Relaxed structures from a DFT study of PH3 adsorbed on GaN(0001), with NH2 on three in four of the top Ga atoms and NH3 on the rest

They can include metastable forms and reference structures, such as a clean host or a free molecule. Learned potentials proposed many of the starting structures, and made any amorphous part.

A slab (Ga48H39N60P), relaxed in r2SCAN+rVV10 with the first 57 atoms held:
148
Lattice="11.0056 0 0 -5.5028 9.5311 0 0 0 29" pbc="T T F"
H 1.828 0.011 5
H -0.904 1.588 5
H 1.828 3.165 5
H 7.331 3.188 5
H 4.598 4.766 5
H 7.33 6.342 5
H 1.827 6.365 5
H -0.904 7.942 5
H 1.828 9.52 5
N 7.339 0.003 6.02
N 4.586 1.588 5.954
N 10.085 1.588 6.02
N 1.836 3.18 6.02
N 7.339 3.174 6.02
N -0.917 4.766 5.954
N 4.582 4.766 6.02
N -3.667 6.357 6.02
N 1.836 6.351 6.02
N -0.921 7.942 6.02
N 4.586 7.943 5.954
N -3.667 9.528 6.02
Ga 3.708 0.068 6.603
Ga 0.917 1.588 6.64
Ga 6.341 1.589 6.604
Ga 3.708 3.109 6.603
Ga -1.795 3.245 6.604
Ga 0.839 4.766 6.603
Ga 6.42 4.766 6.64
Ga -1.795 6.286 6.603
Ga 3.708 6.422 6.603
Ga 0.917 7.943 6.64
Ga 6.342 7.943 6.603
Ga 3.708 9.463 6.604
N 3.668 0 8.56
N 9.171 0 8.56
N 0.917 1.589 8.56
N 6.42 1.589 8.56
N -1.834 3.177 8.56
N 3.668 3.177 8.56
N 0.917 4.766 8.56
N 6.42 4.766 8.56
N -1.834 6.354 8.56
N 3.668 6.354 8.56
N -4.586 7.943 8.56
N 0.917 7.943 8.56
Ga 1.834 0 9.198
Ga 7.337 0 9.198
Ga -0.917 1.589 9.198
Ga 4.586 1.589 9.198
Ga 1.834 3.177 9.198
Ga 7.337 3.177 9.198
Ga -0.917 4.766 9.198
Ga 4.586 4.766 9.198
Ga -3.668 6.354 9.198
Ga 1.834 6.354 9.198
Ga -0.917 7.943 9.198
Ga 4.586 7.943 9.198
N 1.835 0.003 11.144
N -0.912 1.586 11.137
N 4.585 1.587 11.146
N 1.83 3.172 11.136
N 7.337 3.183 11.137
N -0.919 4.766 11.147
N 4.592 4.765 11.136
N 1.832 6.36 11.136
N 7.334 6.354 11.145
N -0.916 7.94 11.144
N 4.587 7.944 11.146
N 1.829 9.528 11.137
Ga 9.165 0.004 11.78
Ga 0.917 1.587 11.805
Ga 6.426 1.593 11.781
Ga 3.664 3.182 11.777
Ga 9.171 3.169 11.782
Ga 0.923 4.767 11.778
Ga 6.421 4.766 11.804
Ga 3.666 6.348 11.777
Ga -1.84 6.356 11.792
Ga -4.581 7.946 11.792
Ga 0.916 7.943 11.803
Ga -1.834 9.525 11.792
N 9.157 0.005 13.721
N 0.917 1.586 13.744
N 6.43 1.601 13.722
N 3.661 3.185 13.714
N 9.174 3.161 13.724
N 0.927 4.768 13.716
N 6.422 4.767 13.744
N 3.664 6.345 13.715
N -1.845 6.35 13.746
N 0.915 7.944 13.742
N -4.584 7.954 13.745
N -1.826 9.524 13.745
Ga 4.59 1.602 14.284
Ga -0.909 4.754 14.286
Ga 4.571 7.941 14.284
Ga 1.844 0.013 14.408
Ga 7.323 0.004 14.392
Ga 10.093 1.575 14.399
Ga 1.831 3.18 14.393
Ga 7.345 3.188 14.399
Ga 4.584 4.762 14.393
Ga 1.837 6.356 14.394
Ga 7.319 6.356 14.405
Ga -0.91 7.928 14.407
N 7.197 0.068 16.308
N 1.983 0.163 16.309
N 10.099 1.414 16.314
N 4.641 1.7 16.273
N 1.731 3.196 16.306
N 7.475 3.267 16.315
N -0.853 4.659 16.278
N 4.619 4.667 16.306
N 1.898 6.436 16.308
N 7.116 6.401 16.308
N -0.855 7.724 16.306
N 4.467 7.936 16.277
H 4.687 2.705 16.533
H -0.006 4.116 16.538
H 3.574 7.474 16.539
H 5.476 1.187 16.594
H 1.84 2.218 16.586
H -1.718 4.188 16.592
H 5.41 5.252 16.587
H 0.993 6.825 16.586
H 5.254 7.396 16.645
H 4.495 8.92 16.591
H 8.071 0.424 16.688
H 3.786 1.288 16.656
H -0.069 1.856 16.683
H 9.348 1.98 16.702
H 7.368 2.328 16.693
H 2.552 3.643 16.702
H 6.665 3.759 16.683
H 3.819 5.152 16.701
H 1.878 5.499 16.703
H -0.781 5.608 16.651
H -3.652 7.301 16.707
H -1.752 7.457 16.695
H 1.659 8.645 16.658
H -2.843 9.059 16.715
H 1.119 0.083 16.833
H 7.611 5.684 16.827
H -0.509 8.508 16.849
H 6.805 1.279 19.25
H 1.598 8.766 19.296
P 5.998 0.121 19.385
H 6.028 0.156 20.805

A slab (Ga48H39N60P), relaxed in r2SCAN+rVV10 with the first 57 atoms held:
148
Lattice="11.0056 0 0 -5.5028 9.5311 0 0 0 29" pbc="T T F"
H 1.828 0.011 5
H -0.904 1.588 5
H 1.828 3.165 5
H 7.331 3.188 5
H 4.598 4.766 5
H 7.33 6.342 5
H 1.827 6.365 5
H -0.904 7.942 5
H 1.828 9.52 5
N 7.339 0.003 6.02
N 4.586 1.588 5.954
N 10.085 1.588 6.02
N 1.836 3.18 6.02
N 7.339 3.174 6.02
N -0.917 4.766 5.954
N 4.582 4.766 6.02
N -3.667 6.357 6.02
N 1.836 6.351 6.02
N -0.921 7.942 6.02
N 4.586 7.943 5.954
N -3.667 9.528 6.02
Ga 3.708 0.068 6.603
Ga 0.917 1.588 6.64
Ga 6.341 1.589 6.604
Ga 3.708 3.109 6.603
Ga -1.795 3.245 6.604
Ga 0.839 4.766 6.603
Ga 6.42 4.766 6.64
Ga -1.795 6.286 6.603
Ga 3.708 6.422 6.603
Ga 0.917 7.943 6.64
Ga 6.342 7.943 6.603
Ga 3.708 9.463 6.604
N 3.668 0 8.56
N 9.171 0 8.56
N 0.917 1.589 8.56
N 6.42 1.589 8.56
N -1.834 3.177 8.56
N 3.668 3.177 8.56
N 0.917 4.766 8.56
N 6.42 4.766 8.56
N -1.834 6.354 8.56
N 3.668 6.354 8.56
N -4.586 7.943 8.56
N 0.917 7.943 8.56
Ga 1.834 0 9.198
Ga 7.337 0 9.198
Ga -0.917 1.589 9.198
Ga 4.586 1.589 9.198
Ga 1.834 3.177 9.198
Ga 7.337 3.177 9.198
Ga -0.917 4.766 9.198
Ga 4.586 4.766 9.198
Ga -3.668 6.354 9.198
Ga 1.834 6.354 9.198
Ga -0.917 7.943 9.198
Ga 4.586 7.943 9.198
N 1.835 0.003 11.144
N -0.912 1.585 11.137
N 4.586 1.587 11.146
N 1.83 3.172 11.136
N 7.337 3.183 11.137
N -0.919 4.767 11.146
N 4.592 4.765 11.136
N 1.832 6.361 11.136
N 7.334 6.354 11.144
N -0.915 7.94 11.144
N 4.587 7.944 11.147
N 1.829 9.528 11.137
Ga 9.164 0.004 11.782
Ga 0.917 1.588 11.804
Ga 6.427 1.592 11.78
Ga 3.665 3.182 11.777
Ga 9.172 3.169 11.78
Ga 0.924 4.767 11.776
Ga 6.421 4.766 11.803
Ga 3.667 6.349 11.777
Ga -1.84 6.356 11.791
Ga -4.582 7.947 11.792
Ga 0.916 7.944 11.804
Ga -1.833 9.526 11.791
N 9.156 0.005 13.724
N 0.917 1.587 13.743
N 6.431 1.598 13.721
N 3.662 3.185 13.715
N 9.176 3.162 13.721
N 0.928 4.768 13.713
N 6.422 4.767 13.742
N 3.665 6.345 13.716
N -1.845 6.351 13.745
N 0.914 7.944 13.744
N -4.584 7.954 13.746
N -1.826 9.524 13.745
Ga 4.592 1.602 14.284
Ga -0.908 4.755 14.283
Ga 4.571 7.941 14.286
Ga 1.844 0.015 14.405
Ga 7.322 0.002 14.399
Ga 10.093 1.576 14.399
Ga 1.832 3.18 14.392
Ga 7.347 3.187 14.391
Ga 4.586 4.762 14.394
Ga 1.837 6.356 14.393
Ga 7.32 6.355 14.407
Ga -0.911 7.927 14.407
N 7.179 0.077 16.314
N 1.985 0.167 16.308
N 10.096 1.423 16.315
N 4.639 1.694 16.276
N 1.731 3.197 16.305
N 7.466 3.262 16.307
N -0.849 4.661 16.271
N 4.623 4.668 16.308
N 1.902 6.434 16.306
N 7.116 6.408 16.307
N -0.852 7.731 16.308
N 4.459 7.94 16.278
H 4.685 2.698 16.539
H -0.002 4.118 16.532
H 3.565 7.477 16.537
H 5.477 1.178 16.59
H 3.778 1.282 16.645
H 1.841 2.219 16.586
H -1.711 4.194 16.591
H 5.413 5.256 16.586
H 1 6.827 16.586
H 4.484 8.924 16.592
H 8.044 0.444 16.704
H -0.078 1.877 16.682
H 9.337 1.984 16.693
H 7.333 2.327 16.685
H 2.552 3.646 16.701
H 6.66 3.773 16.657
H 3.822 5.154 16.703
H 1.879 5.498 16.702
H -0.778 5.606 16.655
H -3.674 7.317 16.697
H 5.245 7.402 16.651
H -1.742 7.461 16.712
H 1.64 8.661 16.681
H -2.858 9.041 16.706
H 1.116 0.095 16.826
H -0.492 8.519 16.833
H 7.619 5.714 16.851
H 8.811 3.003 19.191
H 6.849 3.648 19.293
P 8.136 4.236 19.377
H 8.18 4.146 20.795

A slab (Ga48H39N60P), relaxed in r2SCAN+rVV10 with the first 57 atoms held:
148
Lattice="11.0056 0 0 -5.5028 9.5311 0 0 0 29" pbc="T T F"
H 1.828 0.011 5
H -0.904 1.588 5
H 1.828 3.165 5
H 7.331 3.188 5
H 4.598 4.766 5
H 7.33 6.342 5
H 1.827 6.365 5
H -0.904 7.942 5
H 1.828 9.52 5
N 7.339 0.003 6.02
N 4.586 1.588 5.954
N 10.085 1.588 6.02
N 1.836 3.18 6.02
N 7.339 3.174 6.02
N -0.917 4.766 5.954
N 4.582 4.766 6.02
N -3.667 6.357 6.02
N 1.836 6.351 6.02
N -0.921 7.942 6.02
N 4.586 7.943 5.954
N -3.667 9.528 6.02
Ga 3.708 0.068 6.603
Ga 0.917 1.588 6.64
Ga 6.341 1.589 6.604
Ga 3.708 3.109 6.603
Ga -1.795 3.245 6.604
Ga 0.839 4.766 6.603
Ga 6.42 4.766 6.64
Ga -1.795 6.286 6.603
Ga 3.708 6.422 6.603
Ga 0.917 7.943 6.64
Ga 6.342 7.943 6.603
Ga 3.708 9.463 6.604
N 3.668 0 8.56
N 9.171 0 8.56
N 0.917 1.589 8.56
N 6.42 1.589 8.56
N -1.834 3.177 8.56
N 3.668 3.177 8.56
N 0.917 4.766 8.56
N 6.42 4.766 8.56
N -1.834 6.354 8.56
N 3.668 6.354 8.56
N -4.586 7.943 8.56
N 0.917 7.943 8.56
Ga 1.834 0 9.198
Ga 7.337 0 9.198
Ga -0.917 1.589 9.198
Ga 4.586 1.589 9.198
Ga 1.834 3.177 9.198
Ga 7.337 3.177 9.198
Ga -0.917 4.766 9.198
Ga 4.586 4.766 9.198
Ga -3.668 6.354 9.198
Ga 1.834 6.354 9.198
Ga -0.917 7.943 9.198
Ga 4.586 7.943 9.198
N 1.835 0.003 11.144
N -0.912 1.586 11.138
N 4.586 1.587 11.146
N 1.83 3.172 11.136
N 7.337 3.183 11.138
N -0.919 4.766 11.146
N 4.592 4.765 11.136
N 1.832 6.36 11.136
N 7.333 6.354 11.144
N -0.915 7.94 11.144
N 4.588 7.944 11.147
N 1.83 9.529 11.137
Ga 9.165 0.004 11.783
Ga 0.917 1.588 11.804
Ga 6.427 1.593 11.782
Ga 3.664 3.183 11.777
Ga 9.171 3.169 11.781
Ga 0.923 4.767 11.776
Ga 6.421 4.766 11.805
Ga 3.667 6.349 11.777
Ga -1.84 6.356 11.79
Ga -4.581 7.947 11.793
Ga 0.917 7.944 11.802
Ga -1.834 9.527 11.79
N 9.156 0.005 13.724
N 0.917 1.586 13.744
N 6.432 1.599 13.724
N 3.662 3.186 13.715
N 9.174 3.161 13.722
N 0.926 4.767 13.714
N 6.422 4.768 13.744
N -1.845 6.35 13.744
N 3.665 6.345 13.714
N 0.916 7.944 13.74
N -4.583 7.954 13.747
N -1.826 9.526 13.743
Ga 4.591 1.603 14.284
Ga -0.909 4.753 14.284
Ga 4.571 7.941 14.286
Ga 1.845 0.015 14.407
Ga 7.323 0.002 14.4
Ga 10.093 1.576 14.399
Ga 1.831 3.18 14.393
Ga 7.346 3.188 14.399
Ga 4.585 4.763 14.393
Ga 1.837 6.355 14.39
Ga 7.321 6.356 14.409
Ga -0.91 7.928 14.396
N 7.178 0.071 16.315
N 1.983 0.169 16.309
N 10.103 1.417 16.314
N 4.639 1.7 16.276
N 1.733 3.204 16.307
N 7.479 3.271 16.312
N -0.863 4.658 16.274
N 4.616 4.67 16.306
N 1.895 6.429 16.303
N 7.122 6.402 16.31
N -0.845 7.745 16.299
N 4.464 7.939 16.278
H 4.684 2.706 16.536
H -0.013 4.122 16.539
H 3.571 7.478 16.541
H 5.478 1.187 16.592
H 3.779 1.288 16.646
H 1.84 2.227 16.592
H -1.727 4.181 16.584
H 5.411 5.249 16.589
H 0.992 6.827 16.575
H 4.49 8.924 16.59
H 8.039 0.444 16.706
H -0.071 1.873 16.68
H 9.345 1.972 16.702
H 7.363 2.34 16.704
H 2.558 3.65 16.697
H 6.681 3.78 16.682
H 3.819 5.163 16.698
H 1.863 5.49 16.69
H -0.803 5.604 16.655
H -3.66 7.304 16.712
H 5.25 7.401 16.651
H -1.738 7.494 16.706
H 1.648 8.653 16.679
H -2.867 9.044 16.719
H 1.111 0.105 16.823
H 7.626 5.698 16.838
H -0.486 8.55 16.801
H 0.434 6.167 19.005
H -0.111 8.116 19.384
P -0.72 6.838 19.486
H -0.349 6.679 20.848

A slab (Ga48H39N60P), relaxed in r2SCAN+rVV10 with the first 57 atoms held:
148
Lattice="11.0056 0 0 -5.5028 9.5311 0 0 0 29" pbc="T T F"
H 1.828 0.011 5
H -0.904 1.588 5
H 1.828 3.165 5
H 7.331 3.188 5
H 4.598 4.766 5
H 7.33 6.342 5
H 1.827 6.365 5
H -0.904 7.942 5
H 1.828 9.52 5
N 7.339 0.003 6.02
N 4.586 1.588 5.954
N 10.085 1.588 6.02
N 1.836 3.18 6.02
N 7.339 3.174 6.02
N -0.917 4.766 5.954
N 4.582 4.766 6.02
N -3.667 6.357 6.02
N 1.836 6.351 6.02
N -0.921 7.942 6.02
N 4.586 7.943 5.954
N -3.667 9.528 6.02
Ga 3.708 0.068 6.603
Ga 0.917 1.588 6.64
Ga 6.341 1.589 6.604
Ga 3.708 3.109 6.603
Ga -1.795 3.245 6.604
Ga 0.839 4.766 6.603
Ga 6.42 4.766 6.64
Ga -1.795 6.286 6.603
Ga 3.708 6.422 6.603
Ga 0.917 7.943 6.64
Ga 6.342 7.943 6.603
Ga 3.708 9.463 6.604
N 3.668 0 8.56
N 9.171 0 8.56
N 0.917 1.589 8.56
N 6.42 1.589 8.56
N -1.834 3.177 8.56
N 3.668 3.177 8.56
N 0.917 4.766 8.56
N 6.42 4.766 8.56
N -1.834 6.354 8.56
N 3.668 6.354 8.56
N -4.586 7.943 8.56
N 0.917 7.943 8.56
Ga 1.834 0 9.198
Ga 7.337 0 9.198
Ga -0.917 1.589 9.198
Ga 4.586 1.589 9.198
Ga 1.834 3.177 9.198
Ga 7.337 3.177 9.198
Ga -0.917 4.766 9.198
Ga 4.586 4.766 9.198
Ga -3.668 6.354 9.198
Ga 1.834 6.354 9.198
Ga -0.917 7.943 9.198
Ga 4.586 7.943 9.198
N 1.836 0.003 11.144
N -0.912 1.586 11.137
N 4.587 1.586 11.146
N 1.83 3.172 11.136
N 7.337 3.183 11.138
N -0.92 4.766 11.146
N 4.592 4.766 11.136
N 1.832 6.361 11.136
N 7.334 6.354 11.145
N -0.915 7.94 11.145
N 4.587 7.944 11.147
N 1.829 9.528 11.138
Ga 9.164 0.005 11.782
Ga 0.916 1.587 11.802
Ga 6.428 1.593 11.782
Ga 3.666 3.182 11.775
Ga 9.171 3.169 11.782
Ga 0.923 4.767 11.775
Ga 6.421 4.766 11.804
Ga 3.666 6.349 11.777
Ga -1.84 6.356 11.792
Ga -4.582 7.946 11.792
Ga 0.917 7.944 11.804
Ga -1.833 9.526 11.792
N 9.156 0.005 13.724
N 0.917 1.586 13.741
N 6.432 1.599 13.723
N 3.664 3.185 13.712
N 9.175 3.162 13.723
N 0.926 4.768 13.713
N 6.422 4.767 13.744
N 3.664 6.345 13.715
N -1.845 6.351 13.746
N 0.915 7.943 13.744
N -4.584 7.954 13.746
N -1.825 9.524 13.746
Ga 4.592 1.603 14.285
Ga -0.909 4.754 14.286
Ga 4.57 7.941 14.286
Ga 1.844 0.015 14.405
Ga 7.323 0.002 14.399
Ga 10.093 1.576 14.4
Ga 1.832 3.18 14.383
Ga 7.346 3.188 14.399
Ga 4.585 4.763 14.393
Ga 1.837 6.354 14.395
Ga 7.32 6.356 14.406
Ga -0.91 7.927 14.406
N 7.182 0.071 16.313
N 1.984 0.165 16.309
N 10.114 1.418 16.314
N 4.651 1.694 16.277
N 1.758 3.189 16.295
N 7.478 3.279 16.312
N -0.856 4.664 16.273
N 4.612 4.67 16.307
N 1.902 6.421 16.309
N 7.118 6.401 16.309
N -0.848 7.733 16.309
N 4.464 7.937 16.278
H 4.695 2.698 16.541
H -0.017 4.122 16.547
H 3.572 7.474 16.541
H 5.494 1.181 16.585
H 1.869 2.206 16.563
H -1.721 4.195 16.592
H 5.408 5.246 16.591
H 1.004 6.821 16.593
H 5.252 7.399 16.647
H 4.491 8.921 16.592
H 8.042 0.447 16.705
H 3.796 1.278 16.655
H -0.055 1.871 16.672
H 9.363 1.974 16.716
H 7.383 2.347 16.708
H 2.594 3.628 16.67
H 6.669 3.771 16.681
H 3.816 5.169 16.694
H 1.868 5.482 16.697
H -0.782 5.61 16.653
H -3.651 7.3 16.71
H -1.74 7.477 16.713
H 1.652 8.655 16.68
H -2.854 9.043 16.705
H 1.114 0.082 16.823
H 7.614 5.684 16.826
H -0.48 8.522 16.828
H 1.232 2.064 19.068
H 2.098 3.929 19.245
P 0.806 3.372 19.416
H 0.998 3.151 20.809
